Relaxed crystal structures

Cu2SnPS4F (P4/nmm), relaxed in r2SCAN+rVV10:
{"group": "P4/nmm", "origin": 2, "cell": {"a": 9.034, "c": 4.254}, "sites": [["Cu", "4d", 0, 0, 0], ["Sn", "2b", 0.75, 0.25, 0.5], ["P", "2c", 0.25, 0.25, 0.2021], ["S", "8i", 0.25, 0.0022, 0.1331], ["F", "2c", 0.25, 0.25, 0.5748]]}

Cu2SnPS4F (P21), relaxed in r2SCAN+rVV10:
{"group": "P2_1", "cell": {"a": 5.045, "b": 5.124, "c": 12.948, "beta": 90.94}, "sites": [["Cu", "2a", 0.7516, 0, 0.0013], ["Cu", "2a", 0.2624, -0.0033, 0.2036], ["P", "2a", 0.7605, 0.4941, 0.1998], ["S", "2a", -0.0102, 0.7326, 0.105], ["S", "2a", 0.5181, 0.2668, 0.1042], ["S", "2a", -0.0145, 0.2603, 0.2947], ["S", "2a", 0.5584, 0.7497, 0.2959], ["Sn", "2a", 0.2267, 0.5879, 0.4379], ["F", "2a", 0.5829, 0.7308, 0.5392]]}

Cu2SnPS4F (P-1), relaxed in r2SCAN+rVV10:
{"group": "P-1", "cell": {"a": 7.757, "b": 7.068, "c": 8.052, "alpha": 76.28, "beta": 93.37, "gamma": 123.92}, "sites": [["Cu", "2i", 0.1869, 0.3886, 0.0958], ["Cu", "2i", 0.5158, 0.3595, 0.1664], ["Sn", "2i", 0.5955, 0.8343, 0.4296], ["P", "2i", 0.0473, 0.7997, 0.2408], ["S", "2i", 0.856, 0.4835, 0.1724], ["S", "2i", 0.9247, -0.0093, 0.2138], ["S", "2i", 0.3415, -0.0164, 0.1351], ["S", "2i", 0.3634, 0.4599, 0.3244], ["F", "2i", 0.0514, 0.7153, 0.4404]]}

Cu2SnPS4F (Cmc21), relaxed in r2SCAN+rVV10:
{"group": "Cmc2_1", "cell": {"a": 7.246, "b": 29.959, "c": 5.976}, "sites": [["Cu", "4a", 0, 0.1136, 0], ["Cu", "4a", 0, 0.3218, 0.002], ["Cu", "8b", 0.2458, 0.2872, 0.4934], ["Sn", "8b", 0.2484, 0.0393, 0.528], ["P", "4a", 0, 0.1817, 0.5031], ["P", "4a", 0, 0.3919, 0.5086], ["S", "4a", 0, 0.1175, 0.6198], ["S", "4a", 0, 0.1831, 0.1553], ["S", "4a", 0, 0.3265, 0.6243], ["S", "4a", 0, 0.3902, 0.163], ["S", "8b", 0.2361, 0.2153, 0.6177], ["S", "8b", 0.2384, 0.4252, 0.6074], ["F", "4a", 0, 0.0146, 0.3295], ["F", "4a", 0, 0.4913, 0.8828]]}

Cu2SnPS4F (I-4), relaxed in r2SCAN+rVV10:
{"group": "I-4", "cell": {"a": 7.218, "c": 51.637}, "sites": [["P", "4e", 0, 0, 0.9248], ["P", "4e", 0, 0, 0.425], ["P", "4f", 0, 0.5, 0.8252], ["P", "4f", 0, 0.5, 0.3249], ["Cu", "4f", 0, 0.5, 0.9257], ["Cu", "4f", 0, 0.5, 0.4258], ["Cu", "4e", 0, 0, 0.824], ["Cu", "4e", 0, 0, 0.3245], ["Cu", "8g", 0.2485, 0.2485, 0.875], ["Cu", "8g", 0.2508, 0.7494, 0.875], ["S", "8g", 0.0249, 0.2309, 0.9487], ["S", "8g", 0.4917, 0.2708, 0.9487], ["S", "8g", 0.2338, -0.0014, 0.9012], ["S", "8g", 0.7337, 0.5006, 0.9009], ["S", "8g", 0.231, 0.4751, 0.8014], ["S", "8g", 0.271, 0.0084, 0.8012], ["S", "8g", -0.0016, 0.2655, 0.8488], ["S", "8g", 0.5007, 0.767, 0.8491], ["Sn", "8g", 0.7783, 0.3168, 0.9841], ["Sn", "8g", 0.3171, 0.7211, 0.7659], ["F", "8g", 0.7282, 0.0411, 0.9907], ["F", "8g", 0.0415, 0.7715, 0.7593]]}

Cu2SnPS4F (P21/c), relaxed in r2SCAN+rVV10:
{"group": "P2_1/c", "cell": {"a": 5.085, "b": 5.136, "c": 25.609, "beta": 90.81}, "sites": [["Cu", "4e", 0.2504, 0.635, 0.7507], ["Cu", "4e", 0.7614, 0.6298, 0.8522], ["P", "4e", 0.2602, 0.1292, 0.8504], ["S", "4e", 0.489, 0.367, 0.8026], ["S", "4e", 0.0174, 0.9018, 0.8025], ["S", "4e", 0.4831, 0.8954, 0.8981], ["S", "4e", 0.058, 0.3831, 0.8989], ["Sn", "4e", 0.743, 0.2049, 0.9716], ["F", "4e", 0.8833, 0.8136, 0.9786]]}

Cu2SnPS4F (P21), relaxed in r2SCAN+rVV10:
{"group": "P2_1", "cell": {"a": 6.27, "b": 5.846, "c": 9.956, "beta": 87.63}, "sites": [["Cu", "2a", 0.1898, 0, 0.0067], ["Cu", "2a", 0.4047, 0.472, 0.1363], ["P", "2a", 0.6823, 0.0193, 0.1855], ["S", "2a", 0.1676, 0.6124, 0.9984], ["S", "2a", 0.69, 0.6564, 0.1953], ["S", "2a", 0.3619, 0.1106, 0.1971], ["S", "2a", 0.86, 0.1357, 0.3324], ["Sn", "2a", 0.2548, 1.0892, 0.5363], ["F", "2a", 0.5137, 0.8636, 0.5017]]}

Cu2SnPS4F (P21/c), relaxed in r2SCAN+rVV10:
{"group": "P2_1/c", "cell": {"a": 7.237, "b": 5.919, "c": 31.889, "beta": 96.47}, "sites": [["Cu", "4e", 0.6852, 0.7274, 0.1195], ["Cu", "4e", 0.2109, 0.2258, 0.1801], ["Cu", "4e", 0.9895, 0.734, 0.2146], ["Cu", "4e", 0.4816, 0.7379, 0.2146], ["P", "4e", 0.715, 0.2263, 0.1857], ["P", "4e", 0.1824, 0.7199, 0.115], ["S", "4e", 0.6681, 0.1108, 0.1255], ["S", "4e", 0.7203, 0.5772, 0.1858], ["S", "4e", 0.2182, 0.6076, 0.1769], ["S", "4e", 0.1839, 0.0719, 0.1146], ["S", "4e", 0.9685, 0.1127, 0.2171], ["S", "4e", 0.4931, 0.1165, 0.2175], ["S", "4e", 0.9324, 0.6176, 0.0833], ["S", "4e", 0.4019, 0.6339, 0.0812], ["Sn", "4e", 0.8913, 0.1757, 0.0594], ["Sn", "4e", 0.3934, 0.271, 0.0302], ["F", "4e", 0.6589, 0.4932, 0.0195], ["F", "4e", 0.0987, 1.2696, 0.0188]]}

Cu2SnPS4F (P21), relaxed in r2SCAN+rVV10:
{"group": "P2_1", "cell": {"a": 7.144, "b": 5.964, "c": 15.725, "beta": 93.71}, "sites": [["Cu", "2a", 0.218, 0.727, 0.238], ["Cu", "2a", 0.7299, 0.2287, 0.3566], ["Cu", "2a", 0.4952, 0.7364, 0.4298], ["Cu", "2a", 0.9864, 0.738, 0.4294], ["P", "2a", 0.2296, 0.226, 0.3697], ["P", "2a", 0.7067, 0.7138, 0.2257], ["S", "2a", 0.2248, 0.1085, 0.2482], ["S", "2a", 0.232, 0.5739, 0.3712], ["S", "2a", 0.7306, 0.6085, 0.3517], ["S", "2a", 0.705, 0.0691, 0.2248], ["S", "2a", 0.479, 0.1131, 0.4332], ["S", "2a", 0.9995, 0.1138, 0.4336], ["S", "2a", 0.4672, 0.6031, 0.165], ["S", "2a", 0.9451, 0.6216, 0.1623], ["Sn", "2a", 0.4398, 0.0994, 0.0653], ["Sn", "2a", 0.9481, 0.1898, 0.1151], ["F", "2a", 0.6835, 0.315, 0.041], ["F", "2a", 0.6576, 0.8895, 1.0212]]}

Cu2SnPS4F (P21/c), no spin, relaxed in r2SCAN+rVV10:
{"group": "P2_1/c", "cell": {"a": 7.138, "b": 5.962, "c": 31.628, "beta": 94.27}, "sites": [["Cu", "4e", 0.7124, 0.4122, 0.1202], ["Cu", "4e", 0.2271, 0.9113, 0.1785], ["Cu", "4e", 0.9933, 0.4198, 0.2154], ["Cu", "4e", 0.485, 0.4211, 0.2151], ["P", "4e", 0.7267, 0.9089, 0.1847], ["P", "4e", 0.2023, 0.3978, 0.114], ["S", "4e", 0.7162, 0.7939, 0.1242], ["S", "4e", 0.7293, 0.2571, 0.186], ["S", "4e", 0.227, 0.2913, 0.1765], ["S", "4e", 0.1971, 0.7522, 0.1129], ["S", "4e", 0.9775, 0.7962, 0.2165], ["S", "4e", 0.4982, 0.7969, 0.2168], ["S", "4e", 0.9602, 0.2885, 0.0835], ["S", "4e", 0.438, 0.3039, 0.0825], ["Sn", "4e", 0.9286, 0.7247, 0.0332], ["Sn", "4e", 0.43, 0.876, 0.0568], ["F", "4e", 0.1651, 0.9877, 0.0222], ["F", "4e", 0.1682, 0.5586, 0.0125]]}

Cu2SnPS4F (P2), relaxed in r2SCAN+rVV10:
{"group": "P2", "cell": {"a": 5.037, "b": 5.115, "c": 26.516, "beta": 93.6}, "sites": [["Cu", "2e", 0.9023, -0.0013, 0.2102], ["Cu", "2e", 0.3954, 0.4977, 0.2088], ["Cu", "2e", 0.4313, 0, 0.3096], ["Cu", "2e", 0.8661, 0.5036, 0.1084], ["P", "2e", 0.9311, 0.4936, 0.3073], ["P", "2e", 0.3741, 0.9995, 0.112], ["S", "2e", 0.1521, 0.7311, 0.2611], ["S", "2e", 0.6786, 0.2648, 0.2605], ["S", "2e", 0.167, 0.2625, 0.355], ["S", "2e", 0.7425, 0.7512, 0.3538], ["S", "2e", 0.1443, 0.2326, 0.1576], ["S", "2e", 0.6194, 0.7636, 0.1587], ["S", "2e", 0.1399, 0.7618, 0.0633], ["S", "2e", 0.5686, 0.2358, 0.0646], ["Sn", "1a", 0, 0.1509, 0], ["Sn", "1b", 0, 0.0759, 0.5], ["Sn", "2e", 0.4078, 0.6198, 0.4216], ["F", "2e", 0.5662, 0.2718, 0.4463], ["F", "2e", 0.7718, 0.7629, 0.4721]]}

Cu2SnPS4F (P21), no spin, relaxed in r2SCAN+rVV10:
{"group": "P2_1", "cell": {"a": 5.043, "b": 5.125, "c": 12.952, "beta": 90.95}, "sites": [["Cu", "2a", 0.7516, 0.0035, 0.0014], ["Cu", "2a", 0.2623, 1, 0.2035], ["P", "2a", 0.7606, 0.4975, 0.1997], ["S", "2a", 0.9899, 0.736, 0.105], ["S", "2a", 0.518, 0.2703, 0.1041], ["S", "2a", -0.0145, 0.2635, 0.2946], ["S", "2a", 0.5584, 0.753, 0.2958], ["Sn", "2a", 0.2264, 0.5912, 0.4377], ["F", "2a", 0.583, 0.7345, 0.539]]}

Cu2SnPS4F (P21/c), relaxed in r2SCAN+rVV10:
{"group": "P2_1/c", "cell": {"a": 5.258, "b": 4.896, "c": 26.286, "beta": 92.26}, "sites": [["Cu", "4e", 0.2525, 0.5532, 0.7514], ["Cu", "4e", 0.271, 0.0479, 0.8505], ["P", "4e", 0.768, 0.5579, 0.8488], ["S", "4e", 0.5284, 0.3158, 0.802], ["S", "4e", 0.9918, 0.7897, 0.8013], ["S", "4e", 0.5407, 0.7708, 0.8966], ["S", "4e", 0.0259, 0.3396, 0.8953], ["Sn", "4e", 0.7354, 0.1712, 0.9674], ["F", "4e", 0.9109, 0.7769, 0.9882]]}

Cu3PS4 (I-42m), no spin, relaxed in r2SCAN+rVV10:
{"group": "I-42m", "cell": {"a": 5.167, "c": 10.16}, "sites": [["P", "2a", 0, 0, 0], ["Cu", "2b", 0, 0, 0.5], ["Cu", "4d", 0, 0.5, 0.25], ["S", "8i", 0.2325, 0.2325, 0.1198]]}

Cu2SnPS4F (C2), relaxed in r2SCAN+rVV10:
{"group": "I2", "cell": {"a": 5.108, "b": 5.061, "c": 26.041, "beta": 92.62}, "sites": [["Cu", "2a", 0, -0.009, 0], ["Cu", "2b", 0.5, 0.5, 0], ["Cu", "4c", 0.0269, 0.4873, 0.1042], ["P", "4c", 0.5223, 0.0016, 0.0986], ["S", "4c", 0.2727, 0.754, 0.0534], ["S", "4c", 0.7522, 0.2366, 0.0523], ["S", "4c", 0.3016, 0.2068, 0.1488], ["S", "4c", 0.7786, 0.7847, 0.1463], ["Sn", "4c", 0.4669, 0.6324, 0.2164], ["F", "4c", 0.7092, 0.8846, 0.2675]]}

Cu2SnPS4F (P212121), relaxed in r2SCAN+rVV10:
{"group": "P2_12_12_1", "cell": {"a": 5.123, "b": 5.075, "c": 25.925}, "sites": [["Cu", "4a", 0.8044, -0.0039, 0.0006], ["Cu", "4a", 0.8058, 0.4932, 0.1021], ["P", "4a", 0.3023, 0.0064, 0.0992], ["S", "4a", 0.0703, 0.7634, 0.0526], ["S", "4a", 0.5374, 0.2363, 0.0515], ["S", "4a", 0.067, 0.2136, 0.1485], ["S", "4a", 0.549, 0.7876, 0.1461], ["Sn", "4a", 0.2244, 0.631, 0.2167], ["F", "4a", 0.4614, 0.8775, 0.2681]]}

Cu2SnPS4F (P21), relaxed in r2SCAN+rVV10:
{"group": "P2_1", "cell": {"a": 6.061, "b": 5.902, "c": 9.442, "beta": 98.62}, "sites": [["Cu", "2a", 0.0679, 0, 0.3512], ["Cu", "2a", 0.3049, 0.5196, 0.5108], ["Sn", "2a", 0.2231, 0.1482, 0.1032], ["P", "2a", 0.2285, 0.0255, 0.7043], ["S", "2a", 0.096, 0.631, 0.3014], ["S", "2a", 0.2521, 0.6748, 0.7242], ["S", "2a", 0.3412, 0.1375, 0.5171], ["S", "2a", 0.4399, 0.1539, 0.8749], ["F", "2a", 0.0161, 0.884, -0.0014]]}
